Relaxed crystal structures

Rb2NiS2 (Immm), relaxed in r2SCAN:
{"group": "Immm", "cell": {"a": 3.45, "b": 7.306, "c": 9.864}, "sites": [["Rb", "4i", 0, 0, 0.3107], ["Ni", "2b", 0, 0.5, 0.5], ["S", "4g", 0, 0.1981, 0]]}

RbAuS2 (Pmmm), relaxed in r2SCAN:
{"group": "Pmmm", "cell": {"a": 3.553, "b": 6.782, "c": 4.689}, "sites": [["Au", "1a", 0, 0, 0], ["Rb", "1g", 0, 0.5, 0.5], ["S", "2o", 0.5, 0.2301, 0]]}

RbSbS2 (R-3m), relaxed in r2SCAN:
{"group": "R-3m", "cell": {"a": 4.07, "c": 23.094}, "sites": [["Rb", "3a", 0, 0, 0], ["Sb", "3b", 0, 0, 0.5], ["S", "6c", 0, 0, 0.2323]]}
